Relaxed structures from a DFT study of Cp adsorbed on Mo(110) precovered with 10.7 O per nm²

They can include metastable forms and reference structures, such as a clean host or a free molecule. Learned potentials proposed many of the starting structures, and made any amorphous part.

A slab (C5H5Mo64O12), relaxed in rev-vdW-DF2 with the first 32 atoms held:
86
Lattice="10.9074 0 0 -3.6358 10.2836 0 0 0 22.5" pbc="T T F"
Mo 0 0 6
Mo 2.727 0 6
Mo 5.454 0 6
Mo 8.181 0 6
Mo -0.909 2.571 6
Mo 1.818 2.571 6
Mo 4.545 2.571 6
Mo 7.272 2.571 6
Mo -1.818 5.142 6
Mo 0.909 5.142 6
Mo 3.636 5.142 6
Mo 6.363 5.142 6
Mo -2.727 7.713 6
Mo 0 7.713 6
Mo 2.727 7.713 6
Mo 5.454 7.713 6
Mo 0.909 1.285 8.226
Mo 3.636 1.285 8.226
Mo 6.363 1.285 8.226
Mo 9.089 1.285 8.226
Mo 0 3.856 8.226
Mo 2.727 3.856 8.226
Mo 5.454 3.856 8.226
Mo 8.181 3.856 8.226
Mo -0.909 6.427 8.226
Mo 1.818 6.427 8.226
Mo 4.545 6.427 8.226
Mo 7.272 6.427 8.226
Mo -1.818 8.998 8.226
Mo 0.909 8.998 8.226
Mo 3.636 8.998 8.226
Mo 6.363 8.998 8.226
Mo -0.862 2.589 10.444
Mo 1.882 2.568 10.438
Mo 4.604 2.579 10.437
Mo 7.352 2.589 10.419
Mo 6.39 5.119 10.434
Mo 9.078 5.127 10.444
Mo 0.909 5.128 10.461
Mo 3.648 5.13 10.454
Mo -0.033 7.722 10.524
Mo 2.71 7.715 10.509
Mo 5.432 7.716 10.494
Mo 8.129 7.729 10.498
Mo -3.583 10.266 10.453
Mo -0.862 10.266 10.486
Mo 1.871 10.262 10.484
Mo 4.614 10.273 10.454
Mo 6.685 1.264 12.516
Mo 3.952 1.324 12.617
Mo 9.384 1.318 12.567
Mo 1.175 1.372 12.638
Mo 5.601 3.768 12.638
Mo 0.078 3.864 12.629
Mo 7.244 6.292 12.616
Mo -1 6.35 12.599
Mo 2.848 3.804 12.713
Mo 1.762 6.301 12.684
Mo 4.521 6.258 12.661
Mo 3.065 8.924 12.927
Mo 5.799 8.933 12.887
Mo -2.385 8.991 12.935
Mo 0.343 8.985 12.986
Mo 8.251 3.793 13.128
O 8.038 0.069 13.632
O 2.584 0.117 13.723
O 5.354 0.105 13.694
O 10.733 0.097 13.684
O 0.296 5.494 13.847
O 4.261 2.94 13.89
O 1.389 2.968 13.903
O 3.13 5.442 13.895
O 4.492 7.826 13.914
O 7.165 7.806 13.892
O -1.052 7.877 13.932
O 1.718 7.888 13.967
C 8.557 2.631 15.141
C 7.165 2.982 15.088
C 7.084 4.412 15.126
H 6.321 2.304 15.204
C 9.322 3.831 15.223
C 8.417 4.938 15.196
H 6.167 4.99 15.242
H 8.945 1.621 15.267
H -0.513 3.893 15.384
H 8.682 5.981 15.355

A slab (C5H5Mo64O12), relaxed in rev-vdW-DF2 with the first 32 atoms held:
86
Lattice="10.9074 0 0 -3.6358 10.2836 0 0 0 22.5" pbc="T T F"
Mo 0 0 6
Mo 2.727 0 6
Mo 5.454 0 6
Mo 8.181 0 6
Mo -0.909 2.571 6
Mo 1.818 2.571 6
Mo 4.545 2.571 6
Mo 7.272 2.571 6
Mo -1.818 5.142 6
Mo 0.909 5.142 6
Mo 3.636 5.142 6
Mo 6.363 5.142 6
Mo -2.727 7.713 6
Mo 0 7.713 6
Mo 2.727 7.713 6
Mo 5.454 7.713 6
Mo 0.909 1.285 8.226
Mo 3.636 1.285 8.226
Mo 6.363 1.285 8.226
Mo 9.089 1.285 8.226
Mo 0 3.856 8.226
Mo 2.727 3.856 8.226
Mo 5.454 3.856 8.226
Mo 8.181 3.856 8.226
Mo -0.909 6.427 8.226
Mo 1.818 6.427 8.226
Mo 4.545 6.427 8.226
Mo 7.272 6.427 8.226
Mo -1.818 8.998 8.226
Mo 0.909 8.998 8.226
Mo 3.636 8.998 8.226
Mo 6.363 8.998 8.226
Mo 4.567 2.551 10.448
Mo -0.883 10.269 10.447
Mo 5.446 0.005 10.484
Mo -0.863 2.541 10.474
Mo 1.887 2.522 10.464
Mo 7.303 2.547 10.468
Mo -1.776 5.112 10.481
Mo 0.953 5.109 10.473
Mo 3.648 5.136 10.461
Mo 6.386 5.136 10.474
Mo -2.714 7.693 10.474
Mo 0.033 7.691 10.467
Mo 2.741 7.703 10.465
Mo 5.456 7.71 10.479
Mo -3.627 10.273 10.46
Mo 4.559 10.274 10.466
Mo 1.04 1.142 12.647
Mo 6.439 1.334 12.636
Mo 2.906 3.78 12.648
Mo 5.618 3.898 12.605
Mo -1.801 8.829 12.604
Mo 0.89 8.908 12.635
Mo 9.193 1.224 12.71
Mo 0.187 3.725 12.709
Mo 8.34 3.81 12.717
Mo -0.812 6.293 12.716
Mo 1.911 6.35 12.709
Mo 4.628 6.421 12.719
Mo 7.37 6.359 12.738
Mo 6.397 8.923 12.719
Mo 3.624 9.008 12.743
Mo 3.711 1.229 13.048
O 10.555 0.318 13.868
O 7.686 0.383 13.885
O 9.689 2.866 13.887
O 6.851 2.962 13.851
O 0.529 5.336 13.886
O 3.22 5.369 13.868
O 8.687 5.427 13.929
O 5.927 5.471 13.904
O -0.507 7.979 13.851
O 7.726 8.015 13.904
O 2.203 8.05 13.884
O 4.969 8.056 13.911
C 3.979 0.174 15.115
C 2.595 0.567 15.06
C 4.778 1.354 15.118
C 2.554 1.999 15.057
C 3.9 2.494 15.062
H 1.659 2.605 15.194
H 4.189 3.53 15.239
H -1.895 10.196 15.23
H 5.849 1.397 15.303
H 0.702 9.447 15.297

A slab (C5H5Mo64O12), relaxed in rev-vdW-DF2 with the first 32 atoms held:
86
Lattice="10.9074 0 0 -3.6358 10.2836 0 0 0 22.5" pbc="T T F"
Mo 0 0 6
Mo 2.727 0 6
Mo 5.454 0 6
Mo 8.181 0 6
Mo -0.909 2.571 6
Mo 1.818 2.571 6
Mo 4.545 2.571 6
Mo 7.272 2.571 6
Mo -1.818 5.142 6
Mo 0.909 5.142 6
Mo 3.636 5.142 6
Mo 6.363 5.142 6
Mo -2.727 7.713 6
Mo 0 7.713 6
Mo 2.727 7.713 6
Mo 5.454 7.713 6
Mo 0.909 1.285 8.226
Mo 3.636 1.285 8.226
Mo 6.363 1.285 8.226
Mo 9.089 1.285 8.226
Mo 0 3.856 8.226
Mo 2.727 3.856 8.226
Mo 5.454 3.856 8.226
Mo 8.181 3.856 8.226
Mo -0.909 6.427 8.226
Mo 1.818 6.427 8.226
Mo 4.545 6.427 8.226
Mo 7.272 6.427 8.226
Mo -1.818 8.998 8.226
Mo 0.909 8.998 8.226
Mo 3.636 8.998 8.226
Mo 6.363 8.998 8.226
Mo 2.744 0.006 10.438
Mo -1.806 5.13 10.427
Mo 0.926 5.13 10.436
Mo 6.363 5.124 10.438
Mo 0.015 7.705 10.428
Mo -0.88 2.558 10.472
Mo 1.835 2.564 10.467
Mo 4.556 2.563 10.465
Mo 7.293 2.552 10.477
Mo 3.648 5.128 10.468
Mo -2.69 7.686 10.471
Mo 2.749 7.689 10.472
Mo 5.508 7.681 10.515
Mo -3.588 10.243 10.515
Mo 4.598 10.246 10.504
Mo 1.843 10.27 10.477
Mo 8.206 3.708 12.633
Mo -0.012 3.791 12.647
Mo 1.876 6.461 12.647
Mo 1.056 9.024 12.633
Mo 1.005 1.215 12.716
Mo 6.464 1.214 12.739
Mo 9.191 1.157 12.73
Mo 3.721 1.279 12.697
Mo 5.489 3.779 12.697
Mo 2.713 3.866 12.738
Mo 7.399 6.278 12.686
Mo -0.801 6.35 12.685
Mo 4.643 6.36 12.716
Mo -1.634 8.929 12.688
Mo 3.792 8.945 12.73
Mo 6.569 8.851 12.891
O 2.342 0.334 13.876
O 5.025 0.325 13.893
O 7.775 0.287 13.937
O 10.501 0.261 13.947
O 1.291 2.934 13.878
O 4.065 2.91 13.89
O 6.823 2.867 13.893
O 9.514 2.883 13.864
O 5.92 5.394 13.876
O 3.118 5.518 13.878
O 5.071 8.009 13.947
O 2.272 8.066 13.864
C 8.619 5.97 14.786
C 7.74 7.131 14.833
C -0.936 7.883 14.791
C -2.323 8.325 14.835
C -0.898 6.422 14.868
H 8.31 4.99 15.156
H -0.114 8.5 15.161
H 6.76 7.096 15.311
H -2.617 9.26 15.312
H -0.131 5.877 15.422

A slab (C5H5Mo64O12), relaxed in rev-vdW-DF2 with the first 32 atoms held:
86
Lattice="10.9074 0 0 -3.6358 10.2836 0 0 0 22.5" pbc="T T F"
Mo 0 0 6
Mo 2.727 0 6
Mo 5.454 0 6
Mo 8.181 0 6
Mo -0.909 2.571 6
Mo 1.818 2.571 6
Mo 4.545 2.571 6
Mo 7.272 2.571 6
Mo -1.818 5.142 6
Mo 0.909 5.142 6
Mo 3.636 5.142 6
Mo 6.363 5.142 6
Mo -2.727 7.713 6
Mo 0 7.713 6
Mo 2.727 7.713 6
Mo 5.454 7.713 6
Mo 0.909 1.285 8.226
Mo 3.636 1.285 8.226
Mo 6.363 1.285 8.226
Mo 9.089 1.285 8.226
Mo 0 3.856 8.226
Mo 2.727 3.856 8.226
Mo 5.454 3.856 8.226
Mo 8.181 3.856 8.226
Mo -0.909 6.427 8.226
Mo 1.818 6.427 8.226
Mo 4.545 6.427 8.226
Mo 7.272 6.427 8.226
Mo -1.818 8.998 8.226
Mo 0.909 8.998 8.226
Mo 3.636 8.998 8.226
Mo 6.363 8.998 8.226
Mo -0.871 2.539 10.441
Mo 1.865 2.551 10.447
Mo 7.284 2.567 10.424
Mo 3.688 5.143 10.444
Mo 6.425 5.162 10.446
Mo -0.001 7.713 10.439
Mo 2.71 0.016 10.525
Mo 5.433 0.034 10.515
Mo 4.588 2.578 10.459
Mo -1.756 5.116 10.451
Mo 0.961 5.109 10.456
Mo -2.704 7.675 10.491
Mo 2.718 7.705 10.479
Mo 5.476 7.699 10.47
Mo 4.518 10.276 10.46
Mo 7.262 10.265 10.466
Mo 8.905 1.185 12.64
Mo 8.333 3.717 12.604
Mo 3.012 3.942 12.627
Mo 5.784 3.988 12.636
Mo 1.982 6.416 12.632
Mo 0.648 1.046 12.722
Mo 0.179 3.769 12.697
Mo -0.765 6.285 12.693
Mo 4.679 6.447 12.718
Mo -1.822 8.844 12.734
Mo 0.861 8.891 12.695
Mo 3.627 8.938 12.696
Mo 6.366 8.854 12.723
Mo 7.5 6.337 12.82
Mo 6.027 1.389 12.854
Mo 3.272 1.226 12.965
O 1.8 2.586 13.58
O 4.585 2.674 13.683
O 7.416 0.389 13.816
O 4.678 0.208 13.91
O 10.142 0.263 13.918
O 3.248 5.506 13.89
O 5.992 5.545 13.942
O -0.484 7.916 13.904
O 2.203 8.007 13.878
O 4.935 8.061 13.942
O 1.948 0.128 14.008
O 7.673 7.99 13.977
C -1.82 5.552 14.716
C 8.326 4.293 14.848
C -0.381 5.168 14.764
C 9.245 3.21 14.916
C -0.317 3.73 14.915
H 8.991 2.2 15.241
H 7.314 4.262 15.245
H 0.37 5.82 15.216
H -2.132 6.454 15.253
H 0.529 3.207 15.361

A slab (C5H5Mo64O12), relaxed in rev-vdW-DF2 with the first 32 atoms held:
86
Lattice="10.9074 0 0 -3.6358 10.2836 0 0 0 22.5" pbc="T T F"
Mo 0 0 6
Mo 2.727 0 6
Mo 5.454 0 6
Mo 8.181 0 6
Mo -0.909 2.571 6
Mo 1.818 2.571 6
Mo 4.545 2.571 6
Mo 7.272 2.571 6
Mo -1.818 5.142 6
Mo 0.909 5.142 6
Mo 3.636 5.142 6
Mo 6.363 5.142 6
Mo -2.727 7.713 6
Mo 0 7.713 6
Mo 2.727 7.713 6
Mo 5.454 7.713 6
Mo 0.909 1.285 8.226
Mo 3.636 1.285 8.226
Mo 6.363 1.285 8.226
Mo 9.089 1.285 8.226
Mo 0 3.856 8.226
Mo 2.727 3.856 8.226
Mo 5.454 3.856 8.226
Mo 8.181 3.856 8.226
Mo -0.909 6.427 8.226
Mo 1.818 6.427 8.226
Mo 4.545 6.427 8.226
Mo 7.272 6.427 8.226
Mo -1.818 8.998 8.226
Mo 0.909 8.998 8.226
Mo 3.636 8.998 8.226
Mo 6.363 8.998 8.226
Mo 4.567 2.55 10.448
Mo -0.883 10.269 10.447
Mo 5.446 0.005 10.484
Mo -0.863 2.541 10.474
Mo 1.887 2.522 10.464
Mo 7.303 2.547 10.468
Mo -1.776 5.112 10.481
Mo 0.952 5.109 10.474
Mo 3.648 5.136 10.461
Mo 6.385 5.135 10.474
Mo -2.714 7.693 10.474
Mo 0.033 7.69 10.467
Mo 2.741 7.703 10.466
Mo 5.456 7.71 10.48
Mo -3.627 10.274 10.46
Mo 4.559 10.273 10.466
Mo 1.04 1.143 12.647
Mo 6.44 1.333 12.635
Mo 2.905 3.78 12.648
Mo 5.618 3.897 12.605
Mo -1.802 8.828 12.603
Mo 0.89 8.908 12.635
Mo 9.193 1.224 12.71
Mo 0.187 3.724 12.708
Mo 8.339 3.809 12.717
Mo -0.812 6.292 12.716
Mo 1.911 6.35 12.71
Mo 4.627 6.42 12.719
Mo 7.369 6.358 12.739
Mo 6.397 8.923 12.719
Mo 3.623 9.007 12.743
Mo 3.713 1.231 13.048
O -0.508 7.978 13.85
O 10.555 0.317 13.867
O 7.686 0.382 13.884
O 9.689 2.866 13.886
O 6.851 2.961 13.851
O 0.529 5.337 13.886
O 3.22 5.368 13.868
O 8.687 5.427 13.928
O 5.927 5.47 13.904
O 7.726 8.014 13.904
O 2.203 8.05 13.884
O 4.969 8.056 13.911
C 3.973 0.173 15.113
C 2.593 0.578 15.058
C 4.783 1.346 15.119
C 2.565 2.01 15.058
C 3.914 2.493 15.065
H 1.675 2.624 15.194
H 4.213 3.526 15.24
H -1.903 10.213 15.227
H 5.854 1.378 15.303
H 0.687 9.443 15.296

A slab (Mo64O12), relaxed in rev-vdW-DF2 with the first 32 atoms held:
76
Lattice="10.9074 0 0 -3.6358 10.2836 0 0 0 22.5" pbc="T T F"
Mo 0 0 6
Mo 2.727 0 6
Mo 5.454 0 6
Mo 8.181 0 6
Mo -0.909 2.571 6
Mo 1.818 2.571 6
Mo 4.545 2.571 6
Mo 7.272 2.571 6
Mo -1.818 5.142 6
Mo 0.909 5.142 6
Mo 3.636 5.142 6
Mo 6.363 5.142 6
Mo -2.727 7.713 6
Mo 0 7.713 6
Mo 2.727 7.713 6
Mo 5.454 7.713 6
Mo 0.909 1.285 8.226
Mo 3.636 1.285 8.226
Mo 6.363 1.285 8.226
Mo 9.089 1.285 8.226
Mo 0 3.856 8.226
Mo 2.727 3.856 8.226
Mo 5.454 3.856 8.226
Mo 8.181 3.856 8.226
Mo -0.909 6.427 8.226
Mo 1.818 6.427 8.226
Mo 4.545 6.427 8.226
Mo 7.272 6.427 8.226
Mo -1.818 8.998 8.226
Mo 0.909 8.998 8.226
Mo 3.636 8.998 8.226
Mo 6.363 8.998 8.226
Mo -1.79 5.136 10.442
Mo 0.945 5.117 10.428
Mo -2.696 7.691 10.434
Mo 0.015 7.688 10.442
Mo -0.877 2.565 10.485
Mo 1.837 2.561 10.477
Mo 4.551 2.566 10.483
Mo 7.288 2.562 10.482
Mo 3.651 5.128 10.477
Mo 6.382 5.138 10.469
Mo 2.743 7.685 10.485
Mo 5.492 7.686 10.486
Mo -3.598 10.256 10.486
Mo -0.899 10.267 10.469
Mo 1.832 10.271 10.482
Mo 4.58 10.259 10.496
Mo -0.86 6.392 12.55
Mo 1.009 1.226 12.726
Mo 6.457 1.219 12.745
Mo 9.185 1.165 12.723
Mo 3.722 1.28 12.726
Mo 8.204 3.738 12.652
Mo -0.019 3.825 12.684
Mo 5.488 3.777 12.726
Mo 7.391 6.302 12.663
Mo 4.634 6.353 12.726
Mo 1.841 6.456 12.684
Mo -1.659 8.928 12.665
Mo 3.782 8.948 12.723
Mo 6.547 8.867 12.725
Mo 1.028 9.016 12.652
Mo 2.708 3.87 12.759
O 2.323 0.206 13.871
O 10.53 0.21 13.882
O 5.028 0.313 13.897
O 7.777 0.286 13.928
O 1.287 2.915 13.886
O 4.059 2.914 13.92
O 6.835 2.868 13.897
O 9.514 2.868 13.863
O 3.135 5.527 13.886
O 6.035 5.454 13.87
O 5.129 7.998 13.882
O 2.285 8.071 13.863
